Relaxed structures: Cmmm Ta5B6(010) on I-42m Zr3GeO8(001)

5 cells of Ta5B6(010) on 2 of Zr3GeO8(001), with [10-2] along [110]; the film is strained by +0.9% and −3.5% in the plane and +0.9% along its normal. The learned potential PET-MAD placed the film on the substrate, for up to three pairs of terminations. DFT then relaxed up to 6 Å on each side of the interface, with the rest of the substrate held and the rest of the film rigid, and the same atoms of each slab alone.

The interface (60 B, 8 Ge, 64 O, 50 Ta and 24 Zr atoms), relaxed in r2SCAN+rVV10:
206
Lattice="5.0088 5.0088 0 -5.0088 5.0088 0 0 0 56" pbc="T T F"
O 1.334 1.342 6.563
O -1.346 3.671 6.562
O 3.663 3.671 6.562
O 1.334 6.351 6.563
Ge 2.499 2.505 7.268
Ge 2.499 7.514 7.268
Zr -0.006 5.011 7.499
Zr 5.003 5.011 7.499
O 1.418 3.585 8.231
O -1.429 6.434 8.229
O 3.58 6.434 8.229
O 1.418 8.594 8.231
O 0.961 0.966 9.165
O -0.971 4.044 9.164
O 4.038 4.044 9.164
O 0.961 5.975 9.165
Zr -0.002 2.507 10.054
Zr -2.508 5.012 10.055
Zr 2.501 5.012 10.055
Zr -0.002 7.516 10.054
O -1.531 1.532 10.985
O -3.479 3.48 10.983
O 1.53 3.48 10.983
O -1.531 6.541 10.985
O 1.069 1.069 11.747
O -1.069 3.94 11.747
O 3.94 3.94 11.747
O 1.069 6.078 11.747
Ge 0 0 12.684
Zr -2.504 2.504 12.684
Zr 2.504 2.504 12.684
Ge 0 5.009 12.684
O -1.069 1.069 13.621
O -3.94 3.94 13.621
O 1.069 3.94 13.621
O -1.069 6.078 13.621
O 1.519 1.519 14.346
O -1.519 3.49 14.346
O 3.49 3.49 14.346
O 1.519 6.528 14.346
Zr 0 2.504 15.297
Zr -2.504 5.009 15.297
Zr 2.504 5.009 15.297
Zr 0 7.513 15.297
O -0.985 0.985 16.249
O -4.023 4.023 16.249
O 0.985 4.023 16.249
O -0.985 5.994 16.249
O 1.435 1.435 16.974
O -1.435 3.573 16.974
O 3.573 3.573 16.974
O 1.435 6.444 16.974
Zr 0 0 17.911
Ge -2.504 2.504 17.911
Ge 2.504 2.504 17.911
Zr 0 5.009 17.911
O -1.435 1.435 18.848
O -3.573 3.573 18.848
O 1.435 3.573 18.848
O -1.435 6.444 18.848
O 0.986 0.986 19.573
O -0.986 4.023 19.573
O 4.023 4.023 19.573
O 0.986 5.994 19.573
Zr 0 2.504 20.525
Zr -2.504 5.009 20.525
Zr 2.504 5.009 20.525
Zr 0 7.513 20.525
O 1.492 3.506 21.502
O -1.495 6.52 21.484
O 3.486 6.53 21.455
O 1.502 8.508 21.478
O -1.096 3.918 22.189
O 3.895 3.947 22.204
O -3.888 6.079 22.203
O 1.102 6.08 22.228
Ge -0.001 0.008 23.058
Ge 0.016 4.972 23.052
Zr -2.474 7.511 23.203
Zr 2.474 7.515 23.176
O -1.002 1.14 23.961
O -1.017 6.043 24.016
O 0.964 8.904 24.01
O 1.068 3.955 24.056
O -1.574 3.389 24.799
O -3.326 6.569 24.911
O 3.41 3.523 24.987
O 1.451 6.629 25.09
Zr -0.091 2.159 25.692
Zr 2.02 4.87 25.85
Zr -1.833 5.141 25.764
Zr 0.19 8.166 25.918
O 3.853 5.621 26.439
O 0.092 4.092 26.462
O -3.567 4.601 26.504
O -0.665 6.501 26.962
B -1.232 5.841 28.173
B 0.815 1.8 28.275
B -2.233 2.757 28.323
B 1.815 4.797 28.385
Ta 3.814 5.78 28.424
B -0.242 8.761 28.436
Ta -0.216 3.757 28.559
Ta -3.27 4.776 28.572
Ta 0.817 6.773 28.829
Ta 2.772 2.83 28.86
Ta 0.786 1.793 30.643
Ta -2.196 2.809 30.643
Ta -1.197 5.813 30.594
Ta 1.809 4.799 30.666
Ta -0.199 8.826 30.684
B -0.195 3.81 31.345
B -3.198 4.81 31.347
B 0.802 6.812 31.338
B -2.206 7.8 31.343
B 3.794 5.815 31.406
B -1.703 4.31 32.343
B -0.704 7.298 32.347
B 0.305 0.306 32.375
B 1.293 3.291 32.355
B 2.308 6.311 32.368
Ta -0.703 2.305 33.281
Ta 3.301 4.301 33.281
Ta 0.299 5.306 33.263
Ta -2.708 6.309 33.264
Ta 1.305 8.312 33.266
B 1.302 3.303 34.154
B -1.704 4.304 34.154
B -4.709 5.306 34.154
B 2.303 6.308 34.154
B -0.702 7.31 34.154
B -0.202 3.803 35.132
B -3.207 4.805 35.132
B 3.805 5.807 35.132
B 0.8 6.808 35.132
B -2.205 7.81 35.132
Ta 0.8 1.8 35.867
Ta -2.205 2.801 35.867
Ta 1.802 4.805 35.867
Ta -1.204 5.807 35.867
Ta -0.202 8.812 35.867
Ta 2.803 2.802 37.68
Ta -0.203 3.804 37.68
Ta -3.208 4.805 37.68
Ta 3.804 5.807 37.68
Ta 0.799 6.809 37.68
B 0.8 1.8 38.425
B -2.205 2.801 38.425
B 1.802 4.805 38.425
B -1.203 5.807 38.425
B -0.202 8.812 38.425
B -0.703 2.301 39.484
B 3.304 4.304 39.484
B 0.299 5.306 39.484
B -2.707 6.308 39.484
B 1.301 8.312 39.484
Ta 1.301 3.303 40.229
Ta -1.705 4.304 40.229
Ta -4.71 5.306 40.229
Ta 2.302 6.308 40.229
Ta -0.703 7.31 40.229
Ta -0.704 2.301 42.042
Ta 3.304 4.304 42.042
Ta 0.298 5.306 42.042
Ta -2.707 6.308 42.042
Ta 1.3 8.312 42.042
B 1.301 3.302 42.777
B -1.704 4.304 42.777
B -4.71 5.306 42.777
B 2.303 6.308 42.777
B -0.703 7.309 42.777
B -0.201 3.804 43.755
B -3.207 4.806 43.755
B 3.805 5.807 43.755
B 0.8 6.809 43.755
B -2.205 7.811 43.755
Ta 0.801 1.801 44.654
Ta -2.205 2.803 44.654
Ta 1.802 4.806 44.654
Ta -1.203 5.808 44.654
Ta -0.201 8.813 44.654
B -0.201 3.803 45.532
B -3.206 4.805 45.532
B 3.806 5.806 45.532
B 0.801 6.808 45.532
B -2.205 7.81 45.532
B 1.302 3.302 46.549
B -1.703 4.303 46.549
B -4.709 5.305 46.549
B 2.304 6.307 46.549
B -0.702 7.309 46.549
Ta -0.701 2.3 47.223
Ta 3.307 4.303 47.223
Ta 0.301 5.305 47.223
Ta -2.704 6.307 47.223
Ta 1.303 8.31 47.223
Ta 1.305 3.3 49.116
Ta -1.701 4.302 49.116
Ta -4.706 5.303 49.116
Ta 2.306 6.305 49.116
Ta -0.699 7.307 49.116
B -0.699 2.298 49.512
B 3.308 4.301 49.512
B 0.303 5.303 49.512
B -2.702 6.305 49.512
B 1.305 8.308 49.512

The strained slab of Cmmm Ta5B6(010) alone (60 B and 50 Ta atoms), relaxed in r2SCAN+rVV10:
110
Lattice="5.0088 5.0088 0 -5.0088 5.0088 0 0 0 34.56" pbc="T T F"
B 0.8 1.796 6.635
B -2.205 2.797 6.635
B 1.802 4.801 6.635
B -1.204 5.803 6.635
B -0.202 8.808 6.635
Ta -0.202 3.799 7.054
Ta -3.207 4.801 7.054
Ta 3.805 5.803 7.054
Ta 0.8 6.804 7.054
Ta -2.205 7.806 7.054
Ta 0.8 1.796 8.982
Ta -2.205 2.797 8.982
Ta 1.802 4.801 8.982
Ta -1.204 5.803 8.982
Ta -0.202 8.808 8.982
B -0.202 3.799 9.658
B -3.207 4.801 9.658
B 3.805 5.803 9.658
B 0.8 6.804 9.658
B -2.206 7.806 9.658
B 1.301 3.298 10.684
B -1.705 4.3 10.684
B -4.71 5.302 10.684
B 2.303 6.303 10.684
B -0.703 7.305 10.684
Ta -0.703 2.296 11.59
Ta 3.304 4.3 11.59
Ta 0.299 5.302 11.59
Ta -2.706 6.304 11.59
Ta 1.301 8.307 11.59
B 1.301 3.298 12.476
B -1.704 4.3 12.476
B -4.71 5.302 12.476
B 2.303 6.304 12.476
B -0.703 7.306 12.476
B -0.203 3.799 13.453
B -3.208 4.801 13.453
B 3.804 5.802 13.453
B 0.799 6.804 13.453
B -2.206 7.806 13.453
Ta 0.799 1.795 14.189
Ta -2.206 2.797 14.189
Ta 1.801 4.801 14.189
Ta -1.204 5.802 14.189
Ta -0.202 8.808 14.189
Ta -0.203 3.799 16.001
Ta -3.208 4.801 16.001
Ta 3.804 5.803 16.001
Ta 0.799 6.804 16.001
Ta -2.207 7.806 16.001
B 0.799 1.795 16.746
B -2.206 2.797 16.746
B 1.801 4.801 16.746
B -1.204 5.802 16.746
B -0.202 8.808 16.746
B -0.704 2.297 17.806
B 3.304 4.3 17.806
B 0.298 5.302 17.806
B -2.707 6.304 17.806
B 1.3 8.307 17.806
Ta 1.3 3.298 18.55
Ta -1.705 4.3 18.55
Ta -4.711 5.302 18.55
Ta 2.302 6.303 18.55
Ta -0.704 7.305 18.55
Ta -0.704 2.297 20.363
Ta 3.303 4.3 20.363
Ta 0.298 5.302 20.363
Ta -2.708 6.304 20.363
Ta 1.299 8.307 20.363
B 1.3 3.298 21.099
B -1.705 4.3 21.099
B -4.71 5.302 21.099
B 2.302 6.303 21.099
B -0.703 7.305 21.099
B -0.202 3.8 22.076
B -3.207 4.801 22.076
B 3.805 5.803 22.076
B 0.8 6.805 22.076
B -2.206 7.807 22.076
Ta 0.8 1.797 22.975
Ta -2.205 2.798 22.975
Ta 1.802 4.802 22.975
Ta -1.204 5.804 22.975
Ta -0.202 8.809 22.975
B -0.202 3.799 23.853
B -3.207 4.8 23.853
B 3.805 5.802 23.853
B 0.8 6.804 23.853
B -2.205 7.806 23.853
B 1.301 3.297 24.871
B -1.704 4.299 24.871
B -4.709 5.301 24.871
B 2.303 6.303 24.871
B -0.702 7.304 24.871
Ta -0.701 2.296 25.545
Ta 3.306 4.299 25.545
Ta 0.301 5.301 25.545
Ta -2.705 6.303 25.545
Ta 1.302 8.306 25.545
Ta 1.304 3.296 27.437
Ta -1.701 4.298 27.437
Ta -4.707 5.299 27.437
Ta 2.306 6.301 27.437
Ta -0.7 7.303 27.437
B -0.699 2.293 27.833
B 3.308 4.297 27.833
B 0.302 5.299 27.833
B -2.703 6.3 27.833
B 1.304 8.304 27.833

The interface (60 B, 8 Ge, 64 O, 50 Ta and 24 Zr atoms), relaxed in r2SCAN+rVV10:
206
Lattice="5.0088 5.0088 0 -5.0088 5.0088 0 0 0 57.6" pbc="T T F"
O 1.334 1.342 7.202
O -1.346 3.671 7.201
O 3.663 3.671 7.201
O 1.334 6.351 7.202
Ge 2.499 2.505 7.907
Ge 2.499 7.514 7.907
Zr -0.006 5.011 8.137
Zr 5.003 5.011 8.137
O 1.418 3.585 8.87
O -1.429 6.434 8.869
O 3.58 6.434 8.869
O 1.418 8.594 8.87
O 0.961 0.966 9.804
O -0.971 4.044 9.803
O 4.038 4.044 9.803
O 0.961 5.975 9.804
Zr -0.002 2.507 10.693
Zr -2.508 5.012 10.694
Zr 2.501 5.012 10.694
Zr -0.002 7.516 10.693
O -1.531 1.532 11.624
O -3.479 3.48 11.622
O 1.53 3.48 11.622
O -1.531 6.541 11.624
O 1.069 1.069 12.386
O -1.069 3.94 12.386
O 3.94 3.94 12.386
O 1.069 6.078 12.386
Ge 0 0 13.323
Zr -2.504 2.504 13.323
Zr 2.504 2.504 13.323
Ge 0 5.009 13.323
O -1.069 1.069 14.26
O -3.94 3.94 14.26
O 1.069 3.94 14.26
O -1.069 6.078 14.26
O 1.519 1.519 14.985
O -1.519 3.49 14.985
O 3.49 3.49 14.985
O 1.519 6.528 14.985
Zr 0 2.504 15.937
Zr -2.504 5.009 15.937
Zr 2.504 5.009 15.937
Zr 0 7.513 15.937
O -0.985 0.985 16.888
O -4.023 4.023 16.888
O 0.985 4.023 16.888
O -0.985 5.994 16.888
O 1.435 1.435 17.613
O -1.435 3.573 17.613
O 3.573 3.573 17.613
O 1.435 6.444 17.613
Zr 0 0 18.55
Ge -2.504 2.504 18.55
Ge 2.504 2.504 18.55
Zr 0 5.009 18.55
O -1.435 1.435 19.487
O -3.573 3.573 19.487
O 1.435 3.573 19.487
O -1.435 6.444 19.487
O 0.986 0.986 20.212
O -0.986 4.023 20.212
O 4.023 4.023 20.212
O 0.986 5.994 20.212
Zr 0 2.504 21.164
Zr -2.504 5.009 21.164
Zr 2.504 5.009 21.164
Zr 0 7.513 21.164
O -1.497 1.511 22.122
O 1.5 3.502 22.119
O -1.524 6.531 22.093
O 1.491 8.517 22.14
O -1.115 3.947 22.842
O 3.912 3.917 22.827
O 1.115 6.08 22.846
O -3.911 6.084 22.868
Ge -0.008 5.018 23.698
Ge 0.014 9.982 23.689
Zr -2.475 2.502 23.845
Zr 2.47 2.512 23.817
O -1.015 6.146 24.6
O -1.019 1.034 24.654
O 0.961 3.901 24.65
O -3.934 3.962 24.689
O -1.572 8.404 25.434
O -1.596 3.517 25.621
O 1.677 6.57 25.557
O 1.447 1.628 25.741
Zr -0.096 7.174 26.328
Zr 3.185 5.147 26.41
Zr -2.974 4.873 26.48
Zr 0.196 3.172 26.566
O -1.13 5.601 27.07
O 0.1 9.115 27.086
O 1.471 4.584 27.155
O -0.688 1.526 27.63
B 3.797 5.818 28.825
B 0.835 6.796 28.903
B -3.175 4.777 29.009
B -2.208 7.749 28.961
B -0.213 3.754 29.094
Ta -1.18 5.762 29.067
Ta 1.765 4.759 29.24
Ta -0.189 8.761 29.189
Ta 0.842 1.736 29.477
Ta -2.223 2.81 29.499
Ta 3.822 5.785 31.242
Ta -0.182 3.793 31.331
Ta -3.187 4.781 31.323
Ta 0.809 6.783 31.285
Ta -2.183 7.802 31.289
B 0.818 1.78 31.973
B -2.189 2.769 31.977
B 1.825 4.786 31.982
B -1.193 5.795 32.042
B -0.18 8.79 31.994
B -0.689 2.267 33.078
B 3.318 4.289 33.075
B 0.313 5.295 33.118
B -2.677 6.288 33.104
B 1.306 8.283 33.086
Ta 1.32 3.278 33.812
Ta -1.69 4.281 33.823
Ta -4.693 5.286 33.808
Ta 2.321 6.285 33.807
Ta -0.685 7.295 33.831
Ta -0.688 2.279 35.635
Ta 3.32 4.282 35.635
Ta 0.314 5.284 35.635
Ta -2.691 6.286 35.635
Ta 1.316 8.289 35.635
B 1.317 3.28 36.371
B -1.689 4.282 36.371
B -4.694 5.284 36.371
B 2.319 6.285 36.371
B -0.687 7.287 36.371
B -0.186 3.782 37.348
B -3.191 4.783 37.348
B 3.821 5.785 37.348
B 0.816 6.787 37.348
B -2.189 7.789 37.348
Ta 0.817 1.779 38.247
Ta -2.189 2.781 38.247
Ta 1.818 4.784 38.247
Ta -1.187 5.786 38.247
Ta -0.185 8.791 38.247
B -0.185 3.781 39.147
B -3.19 4.783 39.147
B 3.822 5.785 39.147
B 0.817 6.787 39.147
B -2.189 7.789 39.147
B 1.317 3.28 40.125
B -1.689 4.282 40.125
B -4.694 5.284 40.125
B 2.318 6.285 40.125
B -0.687 7.287 40.125
Ta -0.687 2.278 40.86
Ta 3.32 4.282 40.86
Ta 0.315 5.284 40.86
Ta -2.69 6.285 40.86
Ta 1.317 8.289 40.86
Ta 1.316 3.28 42.672
Ta -1.689 4.282 42.672
Ta -4.694 5.284 42.672
Ta 2.318 6.286 42.672
Ta -0.688 7.287 42.672
B -0.686 2.278 43.418
B 3.321 4.282 43.418
B 0.315 5.284 43.418
B -2.69 6.285 43.418
B 1.317 8.289 43.418
B 0.816 1.778 44.477
B -2.19 2.78 44.477
B 1.818 4.783 44.477
B -1.188 5.785 44.477
B -0.186 8.79 44.477
Ta -0.186 3.781 45.221
Ta -3.192 4.783 45.221
Ta 3.821 5.785 45.221
Ta 0.816 6.787 45.221
Ta -2.19 7.788 45.221
Ta 0.814 1.776 47.034
Ta -2.192 2.778 47.034
Ta 1.815 4.782 47.034
Ta -1.19 5.783 47.034
Ta -0.188 8.789 47.034
B -0.189 3.78 47.772
B -3.194 4.782 47.772
B 3.818 5.784 47.772
B 0.813 6.785 47.772
B -2.192 7.787 47.772
B 1.314 3.279 48.733
B -1.692 4.28 48.733
B -4.697 5.282 48.733
B 2.316 6.284 48.733
B -0.69 7.286 48.733
Ta -0.69 2.277 49.697
Ta 3.317 4.28 49.697
Ta 0.312 5.282 49.697
Ta -2.693 6.284 49.697
Ta 1.314 8.287 49.697
B 1.315 3.28 50.453
B -1.691 4.282 50.453
B -4.696 5.284 50.453
B 2.316 6.286 50.453
B -0.689 7.288 50.453

The strained slab of Cmmm Ta5B6(010) alone (60 B and 50 Ta atoms), relaxed in r2SCAN+rVV10:
110
Lattice="5.0088 5.0088 0 -5.0088 5.0088 0 0 0 34.56" pbc="T T F"
B -0.188 3.791 6.498
B -3.193 4.793 6.498
B 3.819 5.794 6.498
B 0.814 6.796 6.498
B -2.192 7.798 6.498
Ta 0.814 1.787 6.926
Ta -2.192 2.789 6.926
Ta 1.815 4.792 6.926
Ta -1.19 5.794 6.926
Ta -0.188 8.8 6.926
Ta -0.188 3.791 8.855
Ta -3.193 4.793 8.855
Ta 3.819 5.794 8.855
Ta 0.814 6.796 8.855
Ta -2.192 7.798 8.855
B 0.814 1.787 9.516
B -2.192 2.789 9.516
B 1.815 4.793 9.516
B -1.19 5.794 9.516
B -0.188 8.8 9.516
B -0.689 2.288 10.641
B 3.318 4.292 10.641
B 0.313 5.293 10.641
B -2.692 6.295 10.641
B 1.315 8.299 10.641
Ta 1.315 3.29 11.354
Ta -1.691 4.292 11.354
Ta -4.696 5.293 11.354
Ta 2.316 6.295 11.354
Ta -0.689 7.297 11.354
Ta -0.689 2.288 13.174
Ta 3.318 4.292 13.174
Ta 0.313 5.294 13.174
Ta -2.693 6.295 13.174
Ta 1.314 8.299 13.174
B 1.315 3.29 13.909
B -1.69 4.292 13.909
B -4.695 5.293 13.909
B 2.317 6.295 13.909
B -0.688 7.297 13.909
B -0.187 3.791 14.887
B -3.192 4.793 14.887
B 3.82 5.795 14.887
B 0.815 6.796 14.887
B -2.191 7.798 14.887
Ta 0.815 1.788 15.786
Ta -2.19 2.79 15.786
Ta 1.817 4.794 15.786
Ta -1.188 5.795 15.786
Ta -0.187 8.801 15.786
B -0.187 3.791 16.685
B -3.192 4.793 16.685
B 3.82 5.795 16.685
B 0.815 6.796 16.685
B -2.19 7.798 16.685
B 1.315 3.29 17.663
B -1.69 4.291 17.663
B -4.696 5.293 17.663
B 2.317 6.295 17.663
B -0.689 7.297 17.663
Ta -0.688 2.288 18.398
Ta 3.319 4.291 18.398
Ta 0.313 5.293 18.398
Ta -2.692 6.295 18.398
Ta 1.315 8.298 18.398
Ta 1.314 3.29 20.211
Ta -1.691 4.292 20.211
Ta -4.696 5.294 20.211
Ta 2.316 6.295 20.211
Ta -0.689 7.297 20.211
B -0.688 2.288 20.956
B 3.319 4.291 20.956
B 0.314 5.293 20.956
B -2.692 6.295 20.956
B 1.315 8.298 20.956
B 0.814 1.787 22.015
B -2.191 2.789 22.015
B 1.816 4.793 22.015
B -1.189 5.795 22.015
B -0.188 8.8 22.015
Ta -0.188 3.791 22.76
Ta -3.193 4.793 22.76
Ta 3.819 5.794 22.76
Ta 0.814 6.796 22.76
Ta -2.191 7.798 22.76
Ta 0.812 1.786 24.573
Ta -2.193 2.788 24.573
Ta 1.814 4.791 24.573
Ta -1.191 5.793 24.573
Ta -0.19 8.798 24.573
B -0.191 3.79 25.31
B -3.196 4.792 25.31
B 3.816 5.793 25.31
B 0.811 6.795 25.31
B -2.194 7.797 25.31
B 1.312 3.288 26.272
B -1.693 4.29 26.272
B -4.699 5.292 26.272
B 2.314 6.293 26.272
B -0.691 7.295 26.272
Ta -0.691 2.286 27.236
Ta 3.316 4.29 27.236
Ta 0.31 5.292 27.236
Ta -2.695 6.293 27.236
Ta 1.312 8.297 27.236
B 1.313 3.29 27.991
B -1.692 4.292 27.991
B -4.697 5.294 27.991
B 2.315 6.295 27.991
B -0.69 7.297 27.991

The interface (60 B, 8 Ge, 64 O, 50 Ta and 24 Zr atoms), relaxed in r2SCAN+rVV10:
206
Lattice="5.0088 5.0088 0 -5.0088 5.0088 0 0 0 56" pbc="T T F"
O 1.163 1.177 6.511
O -1.17 3.853 6.512
O 3.839 3.853 6.512
O 1.163 6.186 6.511
Zr -0.005 2.514 7.469
Zr -2.511 5.018 7.469
Zr 2.498 5.018 7.469
Zr -0.005 7.523 7.469
O -1.504 1.508 8.361
O -3.507 3.511 8.36
O 1.502 3.511 8.36
O -1.504 6.517 8.361
O 1.074 1.077 9.187
O -1.073 3.934 9.186
O 1.074 6.085 9.187
O -1.073 8.943 9.186
Ge 0 0 10.097
Zr -2.505 2.506 10.073
Zr 2.503 2.506 10.073
Ge 0 5.009 10.097
O -1.078 1.078 11.009
O -3.929 3.932 11.01
O 1.079 3.932 11.01
O -1.078 6.087 11.009
O 1.519 1.519 11.753
O -1.519 3.49 11.753
O 3.49 3.49 11.753
O 1.519 6.528 11.753
Zr 0 2.504 12.704
Zr -2.504 5.009 12.704
Zr 2.504 5.009 12.704
Zr 0 7.513 12.704
O -0.985 0.985 13.656
O -4.023 4.023 13.656
O 0.985 4.023 13.656
O -0.985 5.994 13.656
O 1.435 1.435 14.381
O -1.435 3.573 14.381
O 3.573 3.573 14.381
O 1.435 6.444 14.381
Zr 0 0 15.318
Ge -2.504 2.504 15.318
Ge 2.504 2.504 15.318
Zr 0 5.009 15.318
O -1.435 1.435 16.255
O -3.573 3.573 16.255
O 1.435 3.573 16.255
O -1.435 6.444 16.255
O 0.986 0.986 16.98
O -0.986 4.023 16.98
O 4.023 4.023 16.98
O 0.986 5.994 16.98
Zr 0 2.504 17.932
Zr -2.504 5.009 17.932
Zr 2.504 5.009 17.932
Zr 0 7.513 17.932
O -1.519 1.519 18.883
O -3.49 3.49 18.883
O 1.519 3.49 18.883
O -1.519 6.528 18.883
O 1.069 1.069 19.608
O -1.069 3.94 19.608
O 3.94 3.94 19.608
O 1.069 6.078 19.608
Ge 0 0 20.545
Zr -2.504 2.504 20.545
Zr 2.504 2.504 20.545
Ge 0 5.009 20.545
O 1.148 3.982 21.401
O -3.924 3.954 21.473
O -1.108 6.038 21.464
O 3.913 6.011 21.519
O 1.441 6.56 22.12
O -1.48 3.416 22.208
O 1.494 1.511 22.285
O 3.452 3.455 22.359
Zr -2.503 4.925 23.064
Zr 2.305 5.002 23.069
Zr 0.018 7.508 23.2
Zr -0.032 2.362 23.355
O 0.842 4.047 23.982
O -4.07 4.105 24.113
O -1.225 6.123 24.059
O 3.702 5.968 24.277
O 1.236 6.392 24.682
O -1.434 3.447 24.844
O 0.96 1.778 25.28
Ge 2.707 7.016 25.549
Zr -0.384 5.094 25.698
O -1.239 8.36 25.95
Zr -4.538 4.689 26.159
Ge 2.121 2.698 26.392
O -2.293 5.557 26.433
O 1.244 4.348 26.525
O 1.642 7.972 26.587
O 3.593 6.006 26.862
B 2.888 5.667 28.151
B -0.152 6.611 28.347
B 1.837 2.594 28.42
B -1.151 3.634 28.395
Ta -2.159 5.594 28.429
B -4.246 4.691 28.47
Ta 0.854 4.648 28.632
Ta 1.809 7.742 28.679
Ta -0.18 1.671 28.847
Ta -1.158 8.575 28.819
Ta 2.866 5.664 30.614
Ta 1.861 2.633 30.683
Ta -1.156 3.669 30.705
Ta -4.147 4.648 30.717
Ta -0.143 6.64 30.68
B -0.154 1.649 31.364
B 0.863 4.641 31.369
B -2.147 5.66 31.441
B 1.856 7.648 31.37
B -1.149 8.663 31.37
B -1.652 2.138 32.373
B 2.358 4.156 32.373
B -0.645 5.156 32.406
B -3.654 6.157 32.405
B 0.348 8.15 32.389
Ta 0.351 3.145 33.302
Ta -2.651 4.15 33.318
Ta 4.357 5.152 33.291
Ta 1.352 6.15 33.295
Ta -1.651 7.161 33.309
B -1.65 2.146 34.186
B 2.357 4.149 34.186
B -0.649 5.151 34.186
B -3.654 6.153 34.186
B 0.353 8.156 34.186
B -0.148 1.644 35.163
B 0.853 4.65 35.163
B -2.152 5.651 35.163
B 1.855 7.655 35.163
B -1.15 8.657 35.163
Ta 1.855 2.646 35.899
Ta -1.15 3.648 35.899
Ta -4.155 4.649 35.899
Ta 2.857 5.651 35.899
Ta -0.148 6.653 35.899
Ta -0.149 1.645 37.711
Ta 0.853 4.65 37.711
Ta -2.153 5.652 37.711
Ta 1.854 7.655 37.711
Ta -1.151 8.657 37.711
B 1.855 2.646 38.456
B -1.15 3.648 38.456
B -4.155 4.649 38.456
B 2.857 5.651 38.456
B -0.148 6.653 38.456
B 0.352 3.147 39.516
B -2.653 4.149 39.516
B 4.359 5.151 39.516
B 1.354 6.153 39.516
B -1.651 7.154 39.516
Ta -1.651 2.145 40.26
Ta 2.356 4.149 40.26
Ta -0.65 5.151 40.26
Ta -3.655 6.152 40.26
Ta 0.352 8.156 40.26
Ta 0.352 3.147 42.073
Ta -2.654 4.149 42.073
Ta 4.359 5.151 42.073
Ta 1.354 6.153 42.073
Ta -1.652 7.154 42.073
B -1.651 2.145 42.809
B 2.356 4.149 42.809
B -0.649 5.151 42.809
B -3.655 6.152 42.809
B 0.353 8.156 42.809
B -0.148 1.645 43.786
B 0.854 4.65 43.786
B -2.152 5.652 43.786
B 1.856 7.656 43.786
B -1.15 8.657 43.786
Ta 1.856 2.647 44.685
Ta -1.149 3.649 44.685
Ta -4.155 4.651 44.685
Ta 2.858 5.653 44.685
Ta -0.148 6.654 44.685
B -0.147 1.644 45.563
B 0.854 4.649 45.563
B -2.151 5.651 45.563
B 1.856 7.655 45.563
B -1.149 8.656 45.563
B -1.65 2.144 46.581
B 2.357 4.148 46.581
B -0.648 5.15 46.581
B -3.653 6.152 46.581
B 0.354 8.155 46.581
Ta 0.355 3.146 47.255
Ta -2.651 4.148 47.255
Ta 4.362 5.15 47.255
Ta 1.357 6.152 47.255
Ta -1.649 7.153 47.255
Ta -1.647 2.143 49.147
Ta 2.36 4.146 49.147
Ta -0.645 5.148 49.147
Ta -3.651 6.15 49.147
Ta 0.356 8.153 49.147
B 0.356 3.144 49.543
B -2.649 4.146 49.543
B 4.363 5.148 49.543
B 1.358 6.149 49.543
B -1.647 7.151 49.543
